Relaxed structures from a DFT study of Ti on Si's site at the C core of the basal 90° Shockley partial in SiC (P63mc)

They can include metastable forms and reference structures, such as a clean host or a free molecule. Learned potentials proposed many of the starting structures, and made any amorphous part.

The defect in the dipole's cell (C448Si447Ti, charge -2), relaxed in r2SCAN:
896
Lattice="19.5304 -20.1947 -1.4829 17.7455 20.1947 1.5496 0 0 12.3107" pbc="T T T"
C 7.035 -2.95 -0.053
Si 5.349 -2.241 -0.075
C 19.105 -17.97 -0.015
Si 20.903 -17.347 -0.015
C 20.985 -15.451 0.004
C 15.691 -15.425 -0.001
Si 17.463 -14.803 0.004
Si 22.779 -14.828 0.01
C 17.501 -12.909 0.02
C 22.816 -12.92 0.029
Si 15.737 -12.279 0.02
Si 21.043 -12.287 0.027
Si 26.39 -12.31 0.047
C 10.429 -10.42 0.025
C 15.737 -10.4 0.033
C 21.053 -10.391 0.041
Si 13.963 -9.783 0.033
Si 19.273 -9.761 0.04
Si 24.62 -9.743 0.049
C 8.65 -7.953 0.01
C 13.943 -7.906 0.047
Si 10.422 -7.356 0.038
C 31.815 -5.315 0.035
Si 6.949 -4.829 -0.016
Si 28.181 -4.563 0.04
C 33.739 -2.812 0.009
C 28.171 -2.593 0.015
Si 31.97 -2.145 -0.002
C 26.399 -10.391 0.051
C 19.251 -7.865 0.054
C 24.616 -7.827 0.059
C 29.974 -7.819 0.052
Si 15.698 -7.263 0.053
Si 21.023 -7.229 0.059
Si 26.4 -7.17 0.061
C 10.419 -5.509 0.055
C 15.649 -5.383 0.07
C 20.969 -5.34 0.075
C 26.384 -5.251 0.072
Si 12.158 -4.836 0.065
Si 17.394 -4.73 0.075
Si 22.738 -4.689 0.081
C 12.13 -2.977 0.089
C 17.284 -2.84 0.092
C 22.618 -2.799 0.102
Si 10.377 -2.438 0.084
Si 15.488 -2.224 0.101
Si 20.793 -2.186 0.097
Si 26.217 -2.063 0.11
C 10.311 -0.637 0.123
C 15.278 -0.339 0.113
C 20.568 -0.304 0.11
Si 18.767 0.32 0.102
C 25.812 -0.221 0.232
Si 13.439 0.256 0.159
Si 24.035 0.364 0.151
C 8.136 -0.485 1.381
C 2.921 -0.318 1.437
C 29.642 -0.19 1.377
Si 4.752 0.288 1.406
Si 18.246 -17.335 1.525
C 23.657 -15.47 1.546
C 18.33 -15.442 1.541
Si 14.833 -14.78 1.541
Si 20.112 -14.813 1.545
Si 7.772 -7.343 1.543
C 7.787 -5.486 1.531
C 4.439 -2.873 1.471
C 31.004 -2.758 1.546
Si 7.896 -2.325 1.493
Si 2.716 -2.212 1.471
Si 34.672 -2.184 1.543
Si 29.211 -2.037 1.523
C 34.885 -0.291 1.515
Si 36.684 0.332 1.523
Si 31.417 0.383 1.469
C 4.937 2.183 1.456
C 31.59 2.274 1.52
Si 6.782 2.761 1.466
Si 33.36 2.879 1.531
Si 28.165 3.011 1.536
C 6.821 4.678 1.505
C 8.636 7.228 1.549
C 12.207 9.783 1.548
Si 10.43 10.445 1.542
C 15.801 12.31 1.534
C 21.104 12.286 1.541
Si 17.586 12.932 1.533
Si 22.878 12.894 1.543
Si 12.243 12.979 1.531
C 17.647 14.824 1.517
C 22.919 14.773 1.525
Si 14.1 15.487 1.513
Si 19.438 15.453 1.514
C 19.556 17.349 1.489
Si 17.813 17.996 1.489
C 14.858 -12.896 1.556
C 20.153 -12.913 1.562
C 25.489 -12.941 1.58
Si 13.091 -12.276 1.557
Si 18.384 -12.284 1.562
Si 23.714 -12.293 1.572
C 13.088 -10.409 1.569
C 18.39 -10.396 1.576
C 23.726 -10.387 1.584
Si 11.313 -9.809 1.567
Si 16.614 -9.767 1.576
Si 21.943 -9.753 1.583
Si 27.292 -9.741 1.593
C 11.303 -7.949 1.576
C 16.59 -7.879 1.591
C 21.929 -7.85 1.596
C 27.297 -7.813 1.598
Si 13.055 -7.302 1.59
Si 18.352 -7.244 1.595
Si 23.708 -7.205 1.6
Si 29.08 -7.162 1.59
C 13.023 -5.433 1.613
C 18.296 -5.358 1.612
C 23.665 -5.309 1.615
C 29.094 -5.23 1.58
Si 9.547 -4.891 1.591
Si 14.756 -4.759 1.614
Si 20.054 -4.713 1.617
Si 30.926 -4.654 1.571
Si 25.446 -4.638 1.619
C 9.57 -3.047 1.629
C 14.661 -2.877 1.637
C 19.934 -2.822 1.634
C 25.348 -2.744 1.646
Si 12.874 -2.265 1.645
Si 18.125 -2.203 1.633
Si 23.485 -2.151 1.644
C 17.918 -0.318 1.644
C 10.453 2.202 1.594
C 15.933 2.199 1.625
C 21.245 2.229 1.624
C 26.428 2.386 1.621
Si 12.276 2.758 1.611
Si 17.695 2.833 1.619
Si 22.986 2.873 1.624
C 12.235 4.678 1.585
C 17.612 4.725 1.597
C 22.92 4.759 1.6
C 28.179 4.865 1.55
Si 8.627 5.293 1.55
Si 14.015 5.33 1.588
Si 19.377 5.363 1.595
Si 24.665 5.425 1.591
Si 29.947 5.445 1.55
C 13.992 7.242 1.57
C 19.338 7.257 1.577
C 24.642 7.298 1.577
C 29.955 7.317 1.565
Si 12.203 7.868 1.562
Si 17.558 7.878 1.573
Si 22.87 7.892 1.577
Si 28.179 7.916 1.567
C 17.551 9.771 1.556
C 22.857 9.766 1.564
Si 15.777 10.408 1.55
Si 21.092 10.398 1.557
Si 26.398 10.379 1.568
C 12.613 -0.425 1.687
C 23.201 -0.278 1.681
Si 16.102 0.302 1.652
Si 21.411 0.336 1.651
Ti 10.406 0.161 1.833
Si 26.632 0.529 1.808
Si 7.363 0.206 2.885
Si 28.818 0.54 2.886
C 7.003 -2.987 3.02
Si 5.322 -2.252 3.011
C 5.525 -0.356 2.963
C 32.25 -0.262 3.017
Si 2.067 0.319 2.987
C 7.648 2.112 3.022
C 2.239 2.212 3.004
Si 4.055 2.824 3.002
Si 5.932 5.334 3.045
C 16.898 17.362 3.032
C 19.104 -17.971 3.063
Si 20.901 -17.347 3.065
C 20.985 -15.451 3.082
C 15.691 -15.426 3.077
Si 17.463 -14.804 3.082
Si 22.777 -14.827 3.088
C 17.501 -12.909 3.098
C 22.816 -12.919 3.107
Si 15.737 -12.279 3.098
Si 21.043 -12.286 3.105
Si 26.388 -12.308 3.126
C 10.428 -10.419 3.103
C 15.737 -10.4 3.111
C 21.053 -10.391 3.118
C 26.399 -10.39 3.129
Si 13.963 -9.783 3.111
Si 19.273 -9.761 3.118
Si 24.62 -9.743 3.126
C 8.648 -7.953 3.087
C 13.943 -7.906 3.126
C 19.251 -7.865 3.132
C 24.616 -7.827 3.137
C 29.974 -7.82 3.13
Si 10.419 -7.352 3.111
Si 15.697 -7.262 3.132
Si 21.023 -7.229 3.137
Si 26.4 -7.17 3.139
C 10.407 -5.502 3.131
C 26.385 -5.251 3.149
C 31.815 -5.315 3.112
Si 6.934 -4.849 3.057
Si 12.132 -4.811 3.149
Si 28.181 -4.563 3.117
C 33.74 -2.812 3.087
C 28.172 -2.593 3.092
Si 31.97 -2.146 3.075
Si 34.039 0.347 3.05
C 34.209 2.239 3.068
C 29.009 2.396 3.058
Si 9.514 2.706 3.128
Si 30.765 2.937 3.063
C 9.514 4.646 3.117
C 14.93 4.707 3.132
C 20.274 4.737 3.138
C 25.545 4.827 3.13
C 30.814 4.815 3.086
Si 11.315 5.297 3.117
Si 16.704 5.349 3.131
Si 22.031 5.379 3.135
Si 27.301 5.46 3.097
C 11.309 7.225 3.102
C 16.67 7.251 3.113
C 21.995 7.266 3.118
C 27.295 7.323 3.104
Si 9.529 7.87 3.091
Si 14.883 7.873 3.107
Si 20.22 7.882 3.114
Si 25.52 7.909 3.113
C 9.537 9.794 3.081
C 14.882 9.773 3.091
C 20.208 9.767 3.098
C 25.512 9.771 3.107
Si 13.105 10.42 3.085
Si 18.439 10.403 3.092
Si 23.74 10.387 3.1
C 13.128 12.331 3.072
C 18.459 12.299 3.075
C 23.743 12.262 3.086
Si 14.921 12.946 3.07
Si 20.237 12.92 3.075
C 14.978 14.841 3.055
C 20.292 14.808 3.057
Si 22.075 15.427 3.056
Si 16.78 15.466 3.052
C 15.647 -5.381 3.151
C 20.969 -5.339 3.152
Si 17.392 -4.728 3.154
Si 22.738 -4.689 3.158
C 12.065 -2.926 3.187
C 17.277 -2.837 3.171
C 22.618 -2.799 3.18
Si 10.286 -2.392 3.233
Si 15.476 -2.22 3.174
Si 20.792 -2.185 3.174
Si 26.217 -2.063 3.187
C 15.246 -0.336 3.199
C 20.568 -0.303 3.187
Si 13.385 0.26 3.208
Si 18.765 0.321 3.179
Si 24.037 0.364 3.229
C 13.225 2.164 3.163
C 18.601 2.215 3.16
C 23.862 2.258 3.168
Si 15.003 2.809 3.155
Si 20.354 2.849 3.159
Si 25.571 2.96 3.158
C 25.813 -0.221 3.31
C 9.685 -0.597 3.656
C 8.204 -0.592 4.301
C 2.896 -0.319 4.533
C 29.643 -0.19 4.455
Si 4.708 0.293 4.505
Si 31.417 0.383 4.546
C 4.92 2.188 4.545
C 18.003 19.891 4.545
Si 18.245 -17.335 4.604
C 23.654 -15.466 4.627
C 18.33 -15.442 4.619
Si 14.832 -14.78 4.618
Si 20.111 -14.813 4.623
C 14.858 -12.896 4.634
C 20.152 -12.913 4.64
Si 13.091 -12.276 4.634
Si 18.384 -12.284 4.639
C 13.088 -10.41 4.646
Si 11.312 -9.809 4.643
Si 7.766 -7.354 4.622
C 7.773 -5.503 4.611
Si 30.926 -4.654 4.649
C 4.426 -2.882 4.557
C 31.004 -2.757 4.624
Si 7.849 -2.417 4.567
Si 2.705 -2.215 4.556
Si 34.671 -2.184 4.621
Si 29.212 -2.037 4.6
C 34.884 -0.292 4.594
Si 36.683 0.332 4.603
C 31.59 2.274 4.597
Si 6.762 2.776 4.553
Si 33.36 2.879 4.609
Si 28.165 3.011 4.614
C 6.812 4.687 4.59
C 28.179 4.865 4.628
Si 8.62 5.298 4.638
Si 29.947 5.445 4.628
C 8.633 7.23 4.631
C 13.991 7.241 4.648
C 29.954 7.317 4.643
Si 12.202 7.866 4.64
Si 17.558 7.878 4.649
Si 28.179 7.916 4.644
C 12.206 9.782 4.626
C 17.551 9.77 4.633
C 22.857 9.765 4.64
Si 10.43 10.445 4.62
Si 15.777 10.408 4.627
Si 21.09 10.396 4.634
Si 26.398 10.379 4.645
C 15.801 12.31 4.611
C 21.1 12.282 4.618
Si 17.585 12.932 4.611
Si 22.873 12.887 4.62
Si 12.243 12.979 4.609
C 17.646 14.824 4.594
C 22.907 14.761 4.603
Si 14.1 15.487 4.591
Si 19.437 15.452 4.592
C 19.554 17.348 4.567
Si 17.811 17.995 4.566
C 25.487 -12.938 4.66
Si 23.712 -12.292 4.651
C 18.39 -10.396 4.653
C 23.725 -10.386 4.662
Si 16.614 -9.767 4.653
Si 21.943 -9.753 4.66
Si 27.292 -9.74 4.671
C 11.301 -7.947 4.65
C 16.59 -7.879 4.668
C 21.929 -7.85 4.673
C 27.297 -7.813 4.675
Si 13.053 -7.298 4.663
Si 18.353 -7.243 4.673
Si 23.708 -7.205 4.678
Si 29.08 -7.162 4.667
C 13.017 -5.425 4.684
C 18.296 -5.357 4.689
C 23.666 -5.309 4.692
C 29.094 -5.23 4.658
Si 9.537 -4.924 4.679
Si 14.749 -4.752 4.69
Si 20.054 -4.713 4.694
Si 25.446 -4.638 4.696
C 9.532 -3.101 4.745
C 14.644 -2.86 4.713
C 19.933 -2.821 4.71
C 25.348 -2.744 4.724
Si 12.853 -2.258 4.729
Si 18.124 -2.201 4.708
Si 23.486 -2.151 4.721
C 17.916 -0.316 4.718
Si 16.098 0.306 4.722
Si 21.414 0.337 4.727
C 10.498 2.098 4.709
C 15.932 2.201 4.698
C 21.246 2.23 4.701
C 26.429 2.386 4.699
Si 12.294 2.766 4.696
Si 17.695 2.835 4.693
Si 22.987 2.873 4.702
C 12.233 4.674 4.665
C 17.612 4.726 4.673
C 22.92 4.76 4.677
Si 14.016 5.33 4.665
Si 19.378 5.363 4.672
Si 24.665 5.425 4.668
C 19.339 7.257 4.655
C 24.643 7.298 4.654
Si 22.87 7.892 4.653
C 12.544 -0.377 4.795
C 23.203 -0.278 4.757
Si 26.632 0.529 4.886
Si 10.659 0.191 4.956
Si 7.454 0.191 5.888
C 5.588 -0.363 6.006
Si 28.818 0.54 5.963
C 19.102 -17.969 6.143
Si 20.899 -17.345 6.145
Si 6.929 -4.864 6.141
C 6.989 -3.001 6.113
Si 5.32 -2.259 6.087
C 32.249 -0.262 6.095
Si 2.057 0.321 6.075
Si 34.039 0.347 6.129
C 7.673 2.103 6.074
C 2.234 2.214 6.087
C 34.208 2.239 6.146
C 29.009 2.396 6.136
Si 4.049 2.829 6.085
Si 30.765 2.937 6.141
Si 5.927 5.338 6.126
C 13.128 12.331 6.15
Si 14.921 12.946 6.148
C 14.977 14.841 6.132
C 20.287 14.804 6.136
Si 22.069 15.419 6.136
Si 16.78 15.466 6.13
C 16.897 17.362 6.111
C 15.691 -15.426 6.154
C 20.983 -15.449 6.161
Si 17.463 -14.803 6.16
Si 22.775 -14.825 6.167
C 17.501 -12.909 6.175
C 22.814 -12.918 6.185
Si 15.736 -12.279 6.175
Si 21.042 -12.286 6.183
Si 26.389 -12.308 6.204
C 10.429 -10.42 6.179
C 15.737 -10.4 6.188
C 21.053 -10.39 6.196
C 26.4 -10.39 6.207
Si 13.963 -9.782 6.187
Si 19.273 -9.76 6.195
Si 24.62 -9.743 6.204
C 8.648 -7.957 6.166
C 13.942 -7.904 6.2
C 19.252 -7.865 6.209
C 24.617 -7.827 6.215
C 29.974 -7.819 6.207
Si 10.421 -7.362 6.191
Si 15.697 -7.26 6.207
Si 21.023 -7.229 6.214
Si 26.401 -7.169 6.217
C 10.413 -5.516 6.212
C 15.645 -5.378 6.224
C 20.97 -5.339 6.229
C 26.385 -5.251 6.227
C 31.815 -5.315 6.19
Si 12.136 -4.818 6.226
Si 17.392 -4.728 6.229
Si 22.739 -4.689 6.235
Si 28.181 -4.562 6.195
C 17.277 -2.836 6.245
C 33.74 -2.812 6.165
C 28.172 -2.593 6.17
Si 15.479 -2.219 6.25
Si 20.794 -2.185 6.25
Si 31.97 -2.146 6.153
C 13.242 2.172 6.244
C 18.604 2.216 6.235
C 23.862 2.258 6.245
Si 9.537 2.694 6.208
Si 15.016 2.816 6.234
Si 20.356 2.85 6.235
Si 25.571 2.96 6.236
C 9.523 4.633 6.189
C 14.934 4.711 6.209
C 20.275 4.738 6.215
C 25.545 4.827 6.208
C 30.814 4.814 6.163
Si 11.317 5.298 6.197
Si 16.708 5.352 6.208
Si 22.031 5.379 6.212
Si 27.301 5.459 6.175
C 11.309 7.224 6.18
C 16.671 7.252 6.191
C 21.996 7.267 6.195
C 27.295 7.322 6.182
Si 9.53 7.872 6.169
Si 14.884 7.873 6.184
Si 20.22 7.882 6.191
Si 25.52 7.908 6.19
C 9.538 9.796 6.159
C 14.882 9.774 6.168
C 20.207 9.766 6.175
C 25.511 9.77 6.184
Si 13.105 10.42 6.163
Si 18.439 10.403 6.169
Si 23.738 10.383 6.178
C 18.457 12.298 6.153
C 23.737 12.254 6.164
Si 20.234 12.917 6.153
C 12.075 -2.933 6.264
C 22.62 -2.799 6.256
Si 10.306 -2.404 6.298
Si 26.217 -2.063 6.265
C 15.251 -0.334 6.269
C 20.571 -0.303 6.262
Si 13.416 0.277 6.301
Si 18.771 0.322 6.251
Si 24.036 0.364 6.306
C 25.813 -0.221 6.388
C 9.875 -0.574 6.614
C 8.294 -0.56 7.309
C 29.642 -0.19 7.532
C 4.431 -2.878 7.636
Si 7.887 -2.395 7.622
Si 2.711 -2.214 7.634
C 2.924 -0.318 7.602
Si 4.754 0.291 7.567
Si 31.416 0.383 7.624
C 4.934 2.185 7.615
Si 6.778 2.766 7.62
Si 17.809 17.995 7.648
C 17.998 19.891 7.63
Si 18.244 -17.334 7.682
C 23.656 -15.469 7.702
C 18.329 -15.441 7.697
Si 14.833 -14.78 7.696
Si 20.11 -14.812 7.702
C 14.858 -12.897 7.711
C 20.152 -12.912 7.718
C 25.488 -12.941 7.736
Si 13.091 -12.278 7.711
Si 18.384 -12.284 7.717
Si 23.713 -12.292 7.728
C 13.089 -10.411 7.723
C 18.389 -10.395 7.731
C 23.726 -10.386 7.74
Si 11.314 -9.813 7.721
Si 16.614 -9.767 7.73
Si 21.943 -9.753 7.738
Si 27.292 -9.739 7.748
C 11.305 -7.953 7.729
C 16.59 -7.878 7.743
Si 7.768 -7.355 7.701
Si 13.055 -7.302 7.74
Si 18.353 -7.244 7.749
Si 29.08 -7.161 7.745
C 7.78 -5.502 7.69
C 29.094 -5.229 7.736
Si 30.926 -4.654 7.727
C 31.004 -2.757 7.702
Si 34.67 -2.184 7.7
Si 29.211 -2.036 7.678
C 34.882 -0.292 7.673
Si 36.68 0.333 7.684
C 31.59 2.274 7.675
Si 33.359 2.879 7.686
Si 28.165 3.011 7.691
C 6.818 4.681 7.661
C 12.238 4.677 7.742
C 28.179 4.865 7.705
Si 8.626 5.293 7.712
Si 14.021 5.333 7.743
Si 19.38 5.364 7.75
Si 24.665 5.425 7.746
Si 29.947 5.444 7.705
C 8.635 7.228 7.706
C 13.992 7.243 7.726
C 19.34 7.258 7.733
C 24.643 7.298 7.732
C 29.955 7.316 7.72
Si 12.204 7.868 7.717
Si 17.559 7.879 7.727
Si 22.87 7.891 7.732
Si 28.179 7.916 7.722
C 12.207 9.783 7.703
C 17.551 9.771 7.711
C 22.856 9.763 7.719
Si 10.43 10.446 7.697
Si 15.777 10.408 7.705
Si 21.089 10.394 7.713
Si 26.398 10.376 7.723
C 15.8 12.31 7.689
C 21.098 12.28 7.696
Si 17.585 12.931 7.689
Si 22.87 12.882 7.699
Si 12.243 12.98 7.686
C 17.644 14.823 7.673
C 22.903 14.755 7.683
Si 14.1 15.487 7.669
Si 19.435 15.451 7.671
C 19.55 17.347 7.65
C 21.929 -7.85 7.751
C 27.297 -7.812 7.753
Si 23.708 -7.205 7.756
C 13.022 -5.429 7.759
C 18.298 -5.357 7.764
C 23.666 -5.309 7.77
Si 9.544 -4.923 7.752
Si 14.754 -4.754 7.767
Si 20.056 -4.713 7.77
Si 25.446 -4.638 7.774
C 9.557 -3.096 7.81
C 14.656 -2.862 7.788
C 19.937 -2.822 7.786
C 25.348 -2.744 7.801
Si 12.871 -2.26 7.806
Si 18.13 -2.202 7.782
Si 23.486 -2.151 7.799
C 17.928 -0.317 7.788
C 23.202 -0.278 7.835
Si 16.122 0.308 7.791
Si 21.413 0.337 7.805
C 10.513 2.092 7.783
C 15.942 2.203 7.774
C 21.245 2.23 7.778
C 26.428 2.386 7.777
Si 12.307 2.771 7.775
Si 17.702 2.837 7.77
Si 22.987 2.873 7.779
C 17.615 4.728 7.751
C 22.92 4.76 7.755
C 12.591 -0.374 7.873
Si 10.712 0.188 8.019
Si 26.631 0.529 7.964
Si 7.515 0.205 8.963
Si 28.817 0.54 9.041
C 5.629 -0.358 9.074
Si 2.074 0.321 9.147
C 7.693 2.109 9.146
C 19.104 -17.969 9.219
Si 20.902 -17.345 9.22
C 15.691 -15.425 9.232
C 20.985 -15.45 9.237
Si 17.463 -14.803 9.238
Si 22.778 -14.827 9.244
C 8.649 -7.956 9.244
Si 6.941 -4.849 9.216
C 7.018 -2.975 9.179
C 33.739 -2.812 9.243
C 28.171 -2.593 9.248
Si 5.34 -2.251 9.16
Si 31.97 -2.145 9.231
C 32.248 -0.262 9.174
Si 34.037 0.348 9.207
C 2.24 2.214 9.162
C 34.207 2.239 9.225
C 29.009 2.396 9.214
Si 4.057 2.826 9.159
Si 30.765 2.937 9.219
C 30.814 4.814 9.241
Si 5.931 5.334 9.201
Si 9.53 7.874 9.244
C 9.538 9.797 9.236
C 14.883 9.775 9.246
Si 13.106 10.42 9.24
Si 18.439 10.403 9.248
C 13.128 12.331 9.227
C 18.458 12.299 9.231
C 23.739 12.255 9.242
Si 14.921 12.946 9.226
Si 20.235 12.917 9.231
C 14.977 14.841 9.211
C 20.289 14.805 9.215
Si 22.07 15.421 9.215
Si 16.779 15.466 9.209
C 16.896 17.362 9.19
C 17.501 -12.909 9.253
C 22.816 -12.919 9.263
Si 15.737 -12.28 9.253
Si 21.043 -12.286 9.26
Si 26.388 -12.307 9.279
C 10.429 -10.421 9.258
C 15.738 -10.4 9.266
C 21.053 -10.391 9.274
C 26.399 -10.389 9.284
Si 13.964 -9.784 9.264
Si 19.273 -9.761 9.273
Si 24.62 -9.742 9.282
C 13.944 -7.908 9.276
C 19.251 -7.865 9.287
C 24.616 -7.827 9.292
C 29.974 -7.819 9.285
Si 10.424 -7.365 9.267
Si 15.698 -7.262 9.284
Si 21.023 -7.229 9.292
Si 26.4 -7.169 9.294
C 10.419 -5.521 9.284
C 15.65 -5.381 9.3
C 20.969 -5.34 9.307
C 26.385 -5.251 9.305
C 31.814 -5.315 9.268
Si 12.145 -4.825 9.302
Si 17.397 -4.73 9.306
Si 22.739 -4.689 9.313
Si 28.181 -4.562 9.273
C 12.096 -2.943 9.335
C 17.288 -2.839 9.32
C 22.619 -2.799 9.334
Si 15.497 -2.221 9.324
Si 20.794 -2.186 9.328
Si 26.217 -2.063 9.343
C 15.297 -0.335 9.332
C 20.57 -0.304 9.34
Si 18.77 0.321 9.331
C 13.261 2.176 9.317
C 18.603 2.215 9.314
C 23.862 2.258 9.323
Si 9.557 2.701 9.281
Si 15.027 2.821 9.311
Si 20.355 2.849 9.314
Si 25.57 2.96 9.314
C 9.529 4.638 9.262
C 14.94 4.715 9.287
C 20.274 4.738 9.293
C 25.545 4.827 9.286
Si 11.322 5.302 9.274
Si 16.711 5.355 9.286
Si 22.031 5.379 9.29
Si 27.301 5.459 9.252
C 11.311 7.228 9.258
C 16.673 7.254 9.268
C 21.996 7.266 9.273
C 27.295 7.323 9.259
Si 14.886 7.875 9.262
Si 20.22 7.882 9.27
Si 25.52 7.907 9.268
C 20.208 9.766 9.254
C 25.511 9.769 9.263
Si 23.738 10.383 9.256
Si 10.332 -2.409 9.364
Si 13.49 0.28 9.359
Si 24.035 0.364 9.384
C 25.812 -0.221 9.466
C 9.934 -0.57 9.627
C 8.352 -0.547 10.399
C 29.641 -0.19 10.611
Si 4.776 0.292 10.642
C 4.443 -2.872 10.709
Si 7.918 -2.379 10.7
Si 2.72 -2.212 10.708
C 2.937 -0.317 10.674
C 34.884 -0.291 10.749
Si 31.415 0.383 10.702
C 4.942 2.186 10.688
Si 6.786 2.762 10.696
C 6.822 4.679 10.735
Si 14.1 15.487 10.747
Si 19.437 15.452 10.749
C 19.554 17.349 10.727
Si 17.812 17.996 10.725
C 18.007 19.892 10.703
Si 18.245 -17.334 10.759
C 23.659 -15.47 10.779
C 18.33 -15.441 10.774
Si 14.832 -14.78 10.774
Si 20.112 -14.813 10.779
C 14.858 -12.896 10.789
C 20.153 -12.913 10.796
C 25.49 -12.942 10.813
Si 13.091 -12.277 10.789
Si 18.384 -12.284 10.795
Si 23.714 -12.293 10.805
C 13.089 -10.41 10.801
C 18.39 -10.396 10.809
C 23.726 -10.387 10.817
Si 11.314 -9.811 10.8
Si 16.614 -9.768 10.808
Si 21.943 -9.753 10.816
Si 27.292 -9.74 10.826
C 11.304 -7.95 10.809
C 16.59 -7.879 10.822
C 21.929 -7.85 10.829
C 27.297 -7.813 10.831
Si 7.768 -7.35 10.778
Si 13.058 -7.307 10.817
Si 18.353 -7.244 10.828
Si 23.707 -7.205 10.834
Si 29.08 -7.162 10.823
C 7.781 -5.496 10.766
C 13.03 -5.44 10.832
C 18.297 -5.358 10.843
C 23.665 -5.309 10.848
C 29.094 -5.23 10.813
Si 9.549 -4.931 10.821
Si 14.761 -4.759 10.843
Si 20.055 -4.713 10.849
Si 30.926 -4.654 10.804
C 31.003 -2.757 10.78
Si 34.671 -2.184 10.777
Si 29.211 -2.036 10.756
Si 36.684 0.333 10.758
C 10.538 2.102 10.839
C 31.589 2.275 10.753
Si 12.319 2.78 10.849
Si 33.359 2.879 10.764
Si 28.165 3.011 10.769
C 12.245 4.684 10.819
C 17.614 4.727 10.83
C 22.919 4.759 10.833
C 28.179 4.865 10.783
Si 8.625 5.303 10.782
Si 14.024 5.336 10.821
Si 19.379 5.364 10.828
Si 24.665 5.425 10.824
Si 29.947 5.445 10.783
C 8.634 7.234 10.779
C 13.994 7.245 10.803
C 19.339 7.258 10.811
C 24.643 7.298 10.81
C 29.955 7.316 10.798
Si 12.205 7.87 10.795
Si 17.559 7.879 10.806
Si 22.87 7.891 10.81
Si 28.18 7.915 10.8
C 12.207 9.784 10.781
C 17.551 9.771 10.79
C 22.857 9.764 10.797
Si 10.43 10.446 10.775
Si 15.777 10.409 10.783
Si 21.09 10.396 10.791
Si 26.398 10.376 10.802
C 15.801 12.31 10.767
C 21.101 12.283 10.774
Si 17.586 12.932 10.767
Si 22.874 12.888 10.776
Si 12.243 12.979 10.764
C 17.646 14.824 10.751
C 22.912 14.764 10.759
Si 25.446 -4.638 10.852
C 9.571 -3.114 10.861
C 14.676 -2.87 10.86
C 19.936 -2.822 10.865
C 25.348 -2.744 10.879
Si 12.9 -2.269 10.873
Si 18.13 -2.203 10.864
Si 23.485 -2.151 10.877
C 12.696 -0.379 10.892
C 17.927 -0.318 10.872
C 23.2 -0.278 10.913
Si 16.118 0.305 10.88
Si 21.411 0.336 10.884
C 15.938 2.201 10.856
C 21.244 2.229 10.857
C 26.428 2.386 10.855
Si 17.699 2.835 10.851
Si 22.986 2.873 10.858
Si 10.88 0.203 10.966
Si 26.631 0.529 11.042
Si 7.562 0.204 12.111
Si 28.817 0.54 12.12
C 5.634 -0.354 12.153
Si 2.073 0.321 12.217
C 7.698 2.118 12.224
C 2.242 2.214 12.236
Si 4.06 2.824 12.233
C 32.249 -0.262 12.251
Si 34.038 0.348 12.284
C 34.208 2.239 12.302
C 29.009 2.396 12.292
Si 9.549 2.72 12.336
Si 30.764 2.937 12.297
C 9.523 4.656 12.321
C 30.814 4.814 12.319
Si 5.934 5.332 12.276
Si 11.32 5.304 12.349
Si 27.301 5.459 12.33
C 11.312 7.23 12.334
C 16.671 7.252 12.346
C 27.295 7.323 12.337
Si 9.53 7.872 12.321
Si 14.885 7.874 12.341
Si 20.22 7.882 12.348
Si 25.52 7.908 12.346
C 9.537 9.796 12.314
C 14.883 9.775 12.325
C 20.208 9.768 12.332
C 25.511 9.77 12.341
Si 13.105 10.42 12.319
Si 18.439 10.404 12.326
Si 23.739 10.385 12.334
C 13.128 12.331 12.305
C 18.46 12.3 12.309
C 23.74 12.258 12.319
Si 14.921 12.946 12.303
Si 20.238 12.92 12.309
C 14.977 14.841 12.288
C 20.294 14.808 12.291
Si 22.077 15.427 12.291
Si 16.78 15.466 12.286
C 16.897 17.362 12.266
C 13.241 2.164 12.402
C 18.601 2.214 12.394
C 23.862 2.258 12.401
Si 15.012 2.811 12.393
Si 20.354 2.849 12.392
Si 25.57 2.96 12.392
C 14.935 4.709 12.365
C 20.274 4.737 12.371
C 25.545 4.827 12.364
Si 16.707 5.351 12.365
Si 22.031 5.379 12.368
C 21.995 7.266 12.351
C 18.007 19.892 13.777
